Relaxed surfaces of BaIn2O4 (P21/c)

Miller indices refer to the conventional cell with roughly a = 10.6 Å, b = 5.9 Å, c = 14.7 Å, beta = 110.0°. A slab's termination, or an adsorbate's site, needn't be the most stable one. Unless it was free, the lattice is the bulk crystal's, which may come from another functional.

A (310) slab (32 Ba, 64 In and 128 O atoms), relaxed in r2SCAN with the first 94 atoms held:
224
Lattice="14.4776 0 0 3.5755 20.089 0 0 0 27.085" pbc="T T F"
O 11.94 2.081 11.514
O 11.371 19.803 11.534
O 3.019 3.04 11.574
O 5.172 18.902 11.614
O 16.589 16.047 11.72
In 12.254 4.221 11.778
In 5.015 4.265 11.802
O 9.824 15.667 11.815
In 2.369 0.825 11.868
In 9.608 0.865 11.89
In 3.536 17.56 11.921
In 10.775 17.564 11.923
Ba 7.171 7.394 12.066
Ba 14.41 7.459 12.103
In 5.981 10.728 12.088
Ba 9.637 10.741 12.07
Ba 2.398 10.805 12.106
In 13.22 10.796 12.126
O 14.658 12.299 12.143
O 6.97 12.562 12.092
Ba 4.753 14.056 12.13
In 8.409 14.065 12.109
In 15.648 14.133 12.147
Ba 7.218 17.402 12.132
Ba 11.992 14.12 12.165
Ba 14.457 17.467 12.169
In 8.445 3.908 12.345
In 3.615 7.301 12.314
In 10.854 7.297 12.312
In 13.038 0.507 12.433
In 1.207 3.947 12.367
O 11.805 9.194 12.421
In 5.799 0.551 12.457
O 5.039 8.814 12.515
O 1.979 5.959 12.621
O 0.557 1.733 12.661
O 6.113 2.691 12.721
O 10.257 5.059 12.701
O 9.35 18.529 13.106
O 14.48 19.922 13.123
O 4.68 16.414 13.316
O 3.665 0.318 13.393
O 14.209 14.936 13.417
O 8.836 2.137 13.47
O 4.701 5.613 13.485
O 9.709 12.989 13.455
O 17.063 18.648 13.478
O 13.352 4.265 13.6
O 9.217 7.741 13.615
O 4.566 11.319 13.607
O 11.919 16.978 13.63
O 14.388 9.56 13.692
O 7.419 15.031 13.668
O 2.471 13.552 13.769
O 7.149 10.045 13.962
O 12.278 11.438 13.979
O 7.796 4.819 14.384
O 11.94 7.187 14.364
O 3.019 8.145 14.424
O 1.597 3.919 14.464
O 13.014 1.064 14.57
In 12.254 9.327 14.628
O 6.248 0.684 14.665
In 2.369 5.931 14.718
In 9.608 5.97 14.74
In 5.015 9.371 14.652
In 7.199 2.581 14.773
In 14.438 2.577 14.771
Ba 7.171 12.5 14.916
In 5.981 15.834 14.938
Ba 9.637 15.847 14.92
O 6.97 17.668 14.942
Ba 3.643 2.418 14.982
Ba 10.882 2.484 15.019
Ba 14.41 12.565 14.953
In 13.22 15.902 14.976
Ba 16.876 15.91 14.955
O 14.658 17.404 14.993
Ba 4.753 19.162 14.979
In 8.409 19.17 14.959
Ba 11.992 19.225 15.015
In 15.648 19.239 14.997
In 8.445 9.013 15.195
In 15.684 9.052 15.217
In 3.615 12.407 15.164
In 10.854 12.403 15.162
In 13.038 5.613 15.283
In 5.799 5.657 15.307
O 11.805 14.3 15.27
O 5.039 13.92 15.365
O 15.035 6.838 15.511
O 1.979 11.065 15.471
O 6.113 7.797 15.571
O 10.257 10.164 15.551
Ba 14.678 1.766 7.874
O 12.666 17.542 7.85
O 4.517 0.98 8.01
O 7.57 4.665 8.06
O 17.905 19.298 8.103
O 12.187 1.111 8.231
O 11.867 6.717 8.165
O 2.101 3.401 8.278
O 16.639 13.993 8.293
O 10.58 19.861 8.491
Ba 6.89 2.222 8.603
O 9.775 10.519 8.727
O 10.893 14.414 8.705
O 2.299 10.68 8.811
O 5.211 13.982 8.86
Ba 9.727 5.508 9.041
O 6.978 7.605 8.972
In 13.514 16.223 9.038
O 6.624 17.863 8.957
In 15.971 19.244 8.992
O 14.833 7.157 9.097
In 3.523 12.649 9.117
In 5.905 15.914 9.084
O 15.438 17.211 9.097
In 8.609 19.368 9.067
In 10.658 12.426 9.208
In 3.457 2.189 9.283
In 6.255 5.528 9.29
In 13.206 5.702 9.298
Ba 11.975 8.877 9.282
In 8.474 8.964 9.284
In 15.709 8.998 9.344
Ba 7.132 12.413 9.338
Ba 14.649 12.452 9.3
In 12.114 18.907 9.344
Ba 4.741 8.953 9.427
Ba 2.349 5.388 9.487
In 4.866 18.956 9.482
In 11.056 2.057 9.597
O 11.82 4.057 9.599
In 16.712 15.636 9.556
O 4.953 3.802 9.691
In 9.574 15.67 9.675
O 1.798 0.912 9.805
O 4.143 16.626 9.962
O 13.884 19.997 10.007
O 9.43 17.68 10.053
O 14.328 14.767 10.238
O 7.547 15.11 10.163
O 4.82 11.361 10.258
O 9.719 7.87 10.531
O 14.192 9.796 10.475
O 12.13 11.812 10.495
O 9.222 2.64 10.62
O 4.721 6.421 10.595
O 9.282 12.89 10.598
O 12.353 17.106 10.629
O 7.322 9.941 10.674
O 4.514 0.472 10.792
O 14.41 4.633 10.809
O 2.541 8.419 10.865
O 2.59 13.194 10.9
O 16.877 19.2 10.889
O 7.128 5.022 11.226
O 12.3 6.365 11.17
O 5.753 3.513 15.915
O 10.925 4.856 15.859
O 1.034 1.459 16.22
O 4.752 10.767 16.196
O 4.561 16.773 16.185
O 3.644 5.245 16.276
O 13.539 9.406 16.293
O 14.307 20.025 16.411
O 13.332 3.457 16.49
O 8.831 7.238 16.465
O 9.276 12.861 16.456
O 12.346 17.077 16.487
O 3.861 0.082 16.61
O 8.334 2.007 16.554
O 9.498 18.155 16.59
O 7.3 15.2 16.847
O 16.808 18.606 16.827
O 14.082 14.857 16.922
O 12.198 12.287 17.032
O 7.744 9.97 17.078
O 3.008 13.341 17.123
O 1.778 8.966 17.28
O 13.1 6.076 17.394
In 12.054 14.297 17.41
O 6.233 5.821 17.486
In 6.997 7.821 17.488
In 4.917 14.331 17.529
Ba 1.227 4.49 17.598
In 2.285 11.011 17.603
In 2.344 0.88 17.741
Ba 13.312 0.925 17.658
In 9.514 11.06 17.741
Ba 14.496 17.554 17.747
In 9.579 0.914 17.801
Ba 6.078 1.001 17.803
In 4.848 4.176 17.787
In 11.799 4.35 17.795
In 14.596 7.689 17.802
Ba 6.98 17.515 17.785
In 10.971 17.541 17.877
O 3.22 2.721 17.988
Ba 8.326 4.37 18.044
In 13.02 10.599 18.018
O 6.191 12.756 17.988
In 8.115 13.744 18.047
In 15.723 14.053 18.001
In 3.628 17.318 17.968
O 11.076 2.273 18.113
In 5.657 10.723 18.093
O 15.005 12.103 18.128
O 16.418 15.985 18.225
O 4.852 19.287 18.274
O 10.735 15.553 18.38
O 11.854 19.448 18.358
Ba 11.164 7.656 18.482
O 11.048 10.105 18.594
O 1.475 6.477 18.807
O 4.989 15.974 18.792
O 6.186 3.161 18.921
O 5.866 8.766 18.854
O 10.483 5.212 19.025
O 3.724 10.669 18.982
O 13.536 8.898 19.075
Ba 3.375 8.112 19.211
O 8.963 12.425 19.235

A (10-2) slab (16 Ba, 32 In and 64 O atoms), relaxed in r2SCAN:
112
Lattice="5.8471 0 0 0 20.9084 0 0 0 28.9997" pbc="T T F"
O 5.516 1.212 8.199
O 3.255 11.666 8.199
O 1.509 9.22 8.291
O 1.414 19.674 8.291
O 0.589 5.438 8.426
O 2.335 15.892 8.426
Ba 4.231 9.447 8.49
Ba 4.539 19.901 8.49
In 1.373 7.27 8.77
In 1.55 17.724 8.77
Ba 4.644 3.465 8.884
Ba 4.126 13.919 8.884
In 1.432 0.877 9.201
In 1.491 11.331 9.201
O 3.214 6.387 9.373
O 5.557 16.841 9.373
O 2.155 2.803 9.552
O 0.768 13.257 9.552
In 1.642 4.754 10.126
In 1.281 15.208 10.126
O 5.733 10.343 10.366
O 3.038 20.798 10.366
O 0.521 7.34 10.753
O 2.402 17.794 10.753
O 0.411 0.373 10.984
O 2.512 10.827 10.984
O 5.656 4.53 11.229
In 4.397 6.49 11.172
O 3.114 14.984 11.229
In 4.373 16.945 11.172
In 1.411 9.092 11.467
In 1.513 19.546 11.467
O 2.899 4.894 11.76
O 3.459 8.357 11.82
O 0.025 15.349 11.76
O 5.312 18.812 11.82
In 4.423 0.111 11.964
In 4.348 10.565 11.964
O 4.065 2.023 12.638
Ba 1.508 2.212 12.617
O 4.706 12.477 12.638
Ba 1.415 12.666 12.617
In 4.436 4.067 13.006
In 4.335 14.521 13.006
O 0.25 9.504 13.191
O 2.674 19.958 13.191
O 4.709 6.339 13.404
O 4.061 16.794 13.404
Ba 1.473 6.024 13.613
Ba 1.45 16.478 13.613
O 3.302 10.222 13.874
O 5.469 20.676 13.874
In 4.311 8.315 14
In 4.459 18.769 14
O 0.173 3.668 14.324
O 2.751 14.122 14.324
O 3.096 3.942 14.675
O 5.674 14.396 14.675
In 1.536 9.749 15
In 1.388 20.204 15
O 2.545 7.842 15.126
O 0.378 18.297 15.126
Ba 4.397 1.586 15.387
Ba 4.374 12.04 15.387
O 1.786 1.27 15.595
O 1.138 11.725 15.595
O 5.597 8.56 15.809
O 3.173 19.014 15.809
In 1.512 3.543 15.994
In 1.412 13.997 15.994
Ba 4.432 5.398 16.383
O 1.141 5.587 16.361
Ba 4.339 15.852 16.383
O 1.782 16.041 16.361
In 1.499 7.499 17.036
In 1.424 17.953 17.036
O 5.822 2.715 17.24
O 2.388 9.707 17.179
O 2.948 13.17 17.24
O 0.536 20.161 17.179
In 4.437 8.972 17.533
In 4.334 19.426 17.533
In 1.474 1.119 17.828
O 2.733 3.08 17.771
In 1.45 11.574 17.828
O 0.191 13.534 17.771
O 3.335 7.237 18.015
O 5.436 17.691 18.015
O 3.445 0.27 18.247
O 5.326 10.724 18.247
O 0.115 7.721 18.633
O 2.809 18.175 18.633
In 4.566 2.856 18.874
In 4.205 13.31 18.874
O 5.079 4.807 19.448
O 3.692 15.261 19.448
O 0.29 1.223 19.626
O 2.633 11.677 19.626
In 4.356 6.733 19.799
In 4.415 17.187 19.799
Ba 1.721 4.145 20.116
Ba 1.203 14.599 20.116
In 4.297 0.34 20.229
In 4.474 10.794 20.229
Ba 1.616 8.617 20.509
Ba 1.308 19.071 20.509
O 3.512 2.172 20.574
O 5.259 12.626 20.574
O 4.338 8.844 20.709
O 4.433 19.299 20.709
O 2.592 6.398 20.801
O 0.331 16.852 20.801

A (001) slab (8 Ba, 16 In and 32 O atoms), relaxed in r2SCAN with the first 20 atoms held:
56
Lattice="5.8471 0 0 0 10.4238 0 0 0 28.9179" pbc="T T F"
O 2.618 6.528 11.943
In 4.383 4.979 12.013
O 0.245 3.874 12.621
O 2.964 3.963 13.158
In 1.501 2.413 13.594
O 4.108 9.044 13.551
In 1.437 5.469 13.682
O 5.287 6.34 13.666
Ba 1.499 9.393 13.654
O 5.745 1.237 14.218
O 2.821 1.246 14.7
In 4.36 7.438 15.236
In 4.424 0.07 15.323
Ba 4.423 3.513 15.263
O 2.363 6.567 15.252
O 1.184 3.863 15.367
O 0.041 8.944 15.76
O 3.169 9.033 16.297
In 1.46 7.928 16.905
O 5.541 6.379 16.975
O 5.575 3.825 7.812
Ba 4.547 6.069 8.09
O 0.123 8.261 8.425
In 4.493 2.434 8.655
O 3.259 0.763 8.769
O 2.18 5.983 8.946
In 4.751 9.665 9.133
O 0.03 1.029 9.464
Ba 1.406 3.91 10.08
In 1.359 7.401 10.122
In 1.745 0.129 10.157
O 4.022 3.488 10.42
O 3.136 8.922 10.359
O 5.354 6.361 10.727
O 0.282 9.101 11.118
O 1.913 1.212 11.882
In 4.381 7.889 11.865
Ba 4.514 1.379 11.979
Ba 1.59 1.104 16.939
O 4.836 1.271 17.036
In 1.458 5.018 17.052
O 3.206 3.805 17.8
O 2.43 6.546 18.191
O 1.099 9.419 18.497
O 0.213 3.984 18.559
In 4.668 2.354 18.761
In 4.282 5.505 18.796
Ba 4.329 8.997 18.838
O 2.953 1.454 19.454
In 1.828 3.242 19.784
O 5.103 6.924 19.972
O 0.336 1.72 20.148
In 1.569 0.049 20.263
O 3.047 4.646 20.493
Ba 1.624 6.837 20.827
O 2.652 9.082 21.106

A (100) slab (32 Ba, 64 In and 128 O atoms), relaxed in r2SCAN with the first 132 atoms held:
224
Lattice="11.6942 0 0 0 14.4776 0 0 0 35.3827" pbc="T T F"
In 4.36 1.44 12.145
In 10.207 1.44 12.145
In 4.411 8.679 12.145
In 10.258 8.679 12.145
O 0.442 5.642 12.256
O 6.289 5.642 12.256
O 2.482 12.881 12.256
O 8.329 12.881 12.256
O 4.108 3.574 13.076
O 9.955 3.574 13.076
O 4.663 10.812 13.076
O 10.51 10.812 13.076
In 1.46 0.04 13.177
In 7.307 0.04 13.177
In 1.464 7.278 13.177
In 7.311 7.278 13.177
Ba 1.499 3.596 13.439
Ba 7.346 3.596 13.439
Ba 1.424 10.835 13.439
Ba 7.271 10.835 13.439
O 0.041 1.464 13.74
O 5.888 1.464 13.74
O 2.883 8.703 13.74
O 8.73 8.703 13.74
O 3.169 0.99 14.007
O 9.016 0.99 14.007
O 5.602 8.229 14.007
O 11.449 8.229 14.007
In 4.424 2.405 15.045
In 10.271 2.405 15.045
O 1.785 6.134 14.954
O 7.632 6.134 14.954
In 4.346 9.644 15.045
In 10.193 9.644 15.045
O 1.139 13.373 14.954
O 6.986 13.373 14.954
Ba 4.422 6.061 15.067
Ba 10.269 6.061 15.067
Ba 4.349 13.3 15.067
Ba 10.196 13.3 15.067
O 5.745 3.844 15.763
O 11.592 3.844 15.763
O 3.026 11.083 15.763
O 8.873 11.083 15.763
O 2.821 3.395 15.936
O 8.668 3.395 15.936
O 0.102 10.634 15.936
O 5.95 10.634 15.936
Ba 1.498 1.177 16.631
Ba 7.345 1.177 16.631
Ba 1.425 8.416 16.631
Ba 7.272 8.416 16.631
O 4.708 1.105 16.745
O 10.555 1.105 16.745
In 1.501 4.833 16.653
In 7.348 4.833 16.653
O 4.063 8.344 16.745
O 9.91 8.344 16.745
In 1.423 12.072 16.653
In 7.27 12.072 16.653
O 0.245 6.248 17.691
O 6.092 6.248 17.691
O 2.678 13.487 17.691
O 8.526 13.487 17.691
O 2.964 5.775 17.959
O 8.811 5.775 17.959
O 5.807 13.014 17.959
O 11.654 13.014 17.959
Ba 4.423 3.643 18.259
Ba 10.27 3.643 18.259
Ba 4.348 10.882 18.259
Ba 10.195 10.882 18.259
In 4.383 7.199 18.521
In 10.23 7.199 18.521
In 4.388 14.438 18.521
In 10.235 14.438 18.521
O 1.184 3.665 18.623
O 7.031 3.665 18.623
O 1.74 10.904 18.623
O 7.587 10.904 18.623
O 3.365 1.597 19.443
O 9.212 1.597 19.443
O 5.405 8.836 19.443
O 11.252 8.836 19.443
In 1.437 5.799 19.554
In 7.284 5.799 19.554
In 1.487 13.038 19.554
In 7.334 13.038 19.554
O 0.306 0.557 19.952
O 6.153 0.557 19.952
O 2.618 7.796 19.952
O 8.465 7.796 19.952
In 1.484 2.369 20.202
In 7.331 2.369 20.202
In 1.439 9.608 20.202
In 7.286 9.608 20.202
O 5.287 6.113 20.367
O 11.134 6.113 20.367
O 3.484 13.352 20.367
O 9.331 13.352 20.367
O 2.363 4.701 21.123
O 8.21 4.701 21.123
O 0.56 11.94 21.123
O 6.407 11.94 21.123
In 4.363 1.207 21.288
In 10.21 1.207 21.288
In 4.408 8.445 21.288
In 10.255 8.445 21.288
O 5.541 3.019 21.538
O 11.389 3.019 21.538
O 3.229 10.257 21.538
O 9.076 10.257 21.538
In 4.36 5.015 21.936
In 10.207 5.015 21.936
In 4.411 12.254 21.936
In 10.258 12.254 21.936
O 2.482 1.979 22.047
O 8.329 1.979 22.047
O 0.442 9.217 22.047
O 6.289 9.217 22.047
O 4.108 7.149 22.867
O 9.955 7.149 22.867
O 4.663 14.388 22.867
O 10.51 14.388 22.867
In 1.46 3.615 22.969
In 7.307 3.615 22.969
In 1.464 10.854 22.969
In 7.311 10.854 22.969
Ba 1.499 7.171 23.231
Ba 7.346 7.171 23.231
Ba 1.424 14.41 23.231
Ba 7.271 14.41 23.231
O 5.828 2.408 7.922
O 8.789 9.647 7.922
Ba 4.441 0.233 7.953
Ba 10.177 7.472 7.953
O 8.938 2.247 8.193
O 2.889 2.278 8.235
O 0.035 9.517 8.235
O 5.68 9.485 8.193
Ba 10.274 0.152 8.599
Ba 4.343 7.391 8.599
O 7.797 7.098 8.842
O 6.821 14.337 8.842
O 1.088 0.048 8.925
O 1.835 7.287 8.925
In 4.415 3.429 8.994
In 10.203 10.668 8.994
In 9.976 3.599 9.186
In 4.641 10.838 9.186
In 7.181 1.884 9.458
In 7.437 9.123 9.458
O 5.225 5.269 9.635
O 11.046 5.315 9.593
O 9.393 12.508 9.635
O 3.572 12.554 9.593
In 1.568 2.015 9.778
In 1.356 9.253 9.778
In 1.384 5.902 10.344
In 1.54 13.141 10.344
O 11.234 2.33 10.36
O 2.576 4.135 10.39
In 7.214 5.931 10.372
O 3.383 9.569 10.36
O 0.348 11.374 10.39
In 7.404 13.17 10.372
O 8.472 4.218 10.521
O 6.145 11.456 10.521
O 5.408 2.5 10.673
O 9.21 9.739 10.673
O 8.358 1.009 11.113
O 6.259 8.247 11.113
O 2.409 1.054 11.396
O 0.514 8.293 11.396
In 4.354 4.947 11.578
In 10.264 12.186 11.578
In 10.182 5.089 11.654
In 4.435 12.328 11.654
O 3.221 6.728 11.8
O 11.397 13.967 11.8
O 9.04 6.785 11.869
O 5.578 14.024 11.869
O 0.005 5.004 23.518
O 2.919 12.243 23.518
O 5.931 5.069 23.559
O 8.687 12.307 23.559
O 3.223 4.508 23.73
O 11.395 11.747 23.73
O 8.949 4.634 23.781
O 5.668 11.873 23.781
Ba 10.279 2.427 24.634
Ba 4.338 9.666 24.634
O 1.158 2.39 24.73
O 1.766 9.629 24.73
Ba 4.283 2.375 24.854
O 7.122 2.478 24.886
Ba 10.335 9.614 24.854
O 7.496 9.717 24.886
In 10.302 5.899 24.968
In 4.315 13.137 24.968
In 4.349 5.801 25.062
In 10.269 13.04 25.062
O 3.093 0.198 25.548
O 11.524 7.436 25.548
O 9.148 0.266 25.755
O 2.573 6.625 25.75
O 8.549 6.885 25.806
O 5.47 7.505 25.755
O 0.35 13.864 25.75
O 6.069 14.124 25.806
In 7.402 1.022 26.264
O 10.319 4.33 26.341
In 7.215 8.261 26.264
O 4.299 11.569 26.341
In 1.397 0.994 26.428
O 4.97 4.318 26.351
Ba 7.414 4.641 26.422
In 1.527 8.232 26.428
O 9.648 11.557 26.351
Ba 7.204 11.88 26.422
Ba 1.171 4.474 26.831
Ba 1.752 11.712 26.831
O 1.565 2.334 27.828
O 1.359 9.573 27.828

A (211) slab (24 Ba, 48 In and 96 O atoms), relaxed in r2SCAN with the first 74 atoms held:
168
Lattice="15.6137 0 0 -1.064 15.6293 0 0 0 27.4177" pbc="T T F"
Ba -0.527 11.653 11.516
In 1.709 8.686 11.556
O 6.465 0.865 11.697
O 14.241 0.924 11.745
O 3.842 1.952 11.719
In 9.447 4.491 11.734
In 12.852 14.403 11.691
Ba 11.718 1.544 11.858
O 5.458 5.019 11.948
O 11.281 6.384 12.074
Ba 5.021 9.86 12.164
In 7.292 6.913 12.287
O 12.898 9.452 12.302
O 2.498 10.48 12.277
O 10.275 10.538 12.324
In 2.823 12.63 12.33
In 15.03 2.717 12.465
Ba 0.589 15.38 12.505
O 9.258 0.06 12.609
O 0.551 4.511 12.724
O 3.054 7.194 12.725
In 10.824 8.428 12.674
O 11.024 14.488 12.68
O 3.14 14.636 12.799
In 12.646 5.052 13.016
O 10.762 3.663 13.095
O 8.027 5.15 13.237
O 8.531 8.45 13.202
Ba 6.212 13.713 13.172
In 5.044 0.83 13.344
In 8.423 10.796 13.252
In 0.563 6.571 13.406
Ba 2.844 3.603 13.512
O 1.041 12.474 13.536
O 13.952 13.923 13.486
O 5.886 2.801 13.597
O 0.495 8.892 13.557
O 8.664 12.829 13.821
O 0.598 1.707 13.932
O 13.509 3.155 13.881
O 14.055 6.738 13.861
Ba 11.705 12.027 13.905
In 13.987 9.058 14.011
In 9.506 14.799 14.074
Ba 8.337 1.916 14.246
In 6.127 4.833 14.166
O 6.019 7.179 14.216
O 6.523 10.48 14.181
O 3.788 11.966 14.323
In 1.904 10.578 14.402
O 11.41 0.994 14.619
O 3.526 1.142 14.738
In 3.725 7.201 14.744
O 11.495 8.435 14.693
O 13.999 11.118 14.694
O 5.292 15.569 14.809
Ba 13.961 0.249 14.912
In -0.481 12.912 14.953
In 11.727 2.999 15.088
O 4.275 5.091 15.094
O 12.052 5.149 15.141
O 1.652 6.178 15.116
In 7.258 8.717 15.131
Ba 9.529 5.77 15.254
O 3.269 9.245 15.344
O 9.091 10.61 15.47
Ba 2.832 14.086 15.56
In 1.698 1.227 15.726
In 5.102 11.138 15.683
O 10.708 13.678 15.699
O 0.309 14.706 15.673
O 8.085 14.764 15.72
Ba 15.077 3.977 15.902
In 12.841 6.943 15.861
O -0.191 12.668 7.912
O 14.407 15.45 8.244
In -0.428 10.775 8.445
Ba 12.793 13.298 8.442
O 12.993 2.494 8.782
In 10.952 2.383 8.904
O 12.277 6.275 8.852
O 5.809 10.835 8.873
O 15.038 5.471 9.107
O 13.33 10.37 9.093
In 0.403 14.394 9.134
Ba 3.246 10.696 9.22
O 10.11 11.498 9.314
O 2.728 0.491 9.413
In 13.25 4.527 9.394
O 9.968 0.792 9.533
In 14.489 1.025 9.569
Ba 8.332 9.647 9.692
O 0.674 9.803 9.827
O 11.832 15.16 9.852
O 10.775 4.088 9.974
In 10.657 6.546 10
In 6.301 12.386 10.004
In 2.515 2.409 10.136
Ba 13.92 7.879 10.125
Ba 3.822 14.991 10.147
O 3.3 8.309 10.204
O 6.773 14.346 10.219
O 1.884 13.171 10.292
O 0.438 2.58 10.431
O 2.758 4.523 10.371
O 10.758 8.604 10.406
In 11.585 10.597 10.501
In 0.706 4.987 10.586
Ba 9.623 13.593 10.591
O 8.743 6.217 10.7
In 8.349 0.709 10.838
O -0.863 14.107 10.755
O 5.975 7.764 11.019
In 4.197 6.564 11.051
O 12.479 12.386 11.091
O 8.123 2.878 11.157
O 4.57 12.431 11.189
O 0.473 7.014 11.35
O 13.557 4.078 11.397
O 7.436 11.367 11.441
In 6.025 3.038 11.538
In 8.524 12.592 15.879
O 7.114 4.263 15.977
O 0.993 11.551 16.021
O 14.077 8.616 16.068
O 9.98 3.198 16.229
O 2.071 3.243 16.327
O 6.427 12.751 16.261
O 8.575 7.865 16.399
In 10.353 9.066 16.366
In 6.2 14.92 16.58
O 15.412 1.523 16.663
O 5.807 9.412 16.718
Ba 4.926 2.037 16.826
In 13.844 10.643 16.832
In 2.965 5.032 16.917
O 3.792 7.025 17.011
O 11.792 11.107 17.047
O 14.112 13.05 16.987
O 12.666 2.459 17.126
O 7.776 1.283 17.198
O 11.25 7.32 17.214
Ba 10.727 0.638 17.271
Ba 0.63 7.75 17.293
In 12.035 13.22 17.281
In 8.248 3.243 17.414
In 3.893 9.084 17.418
O 3.775 11.542 17.444
O 2.718 0.469 17.566
O 13.876 5.826 17.59
Ba 6.218 5.982 17.726
In 0.061 14.605 17.849
O 4.582 14.838 17.885
In 1.299 11.103 18.023
O 11.821 15.138 18.005
O 4.44 4.131 18.103
Ba 11.303 4.933 18.198
In 14.147 1.236 18.284
O 1.22 5.26 18.325
O -0.488 10.158 18.311
O 8.741 4.794 18.545
In 3.598 13.247 18.514
O 2.273 9.355 18.566
O 1.557 13.135 18.635
Ba 1.757 2.331 18.975
In 14.978 4.855 18.972
O 0.143 0.179 19.174
O 14.74 2.962 19.505
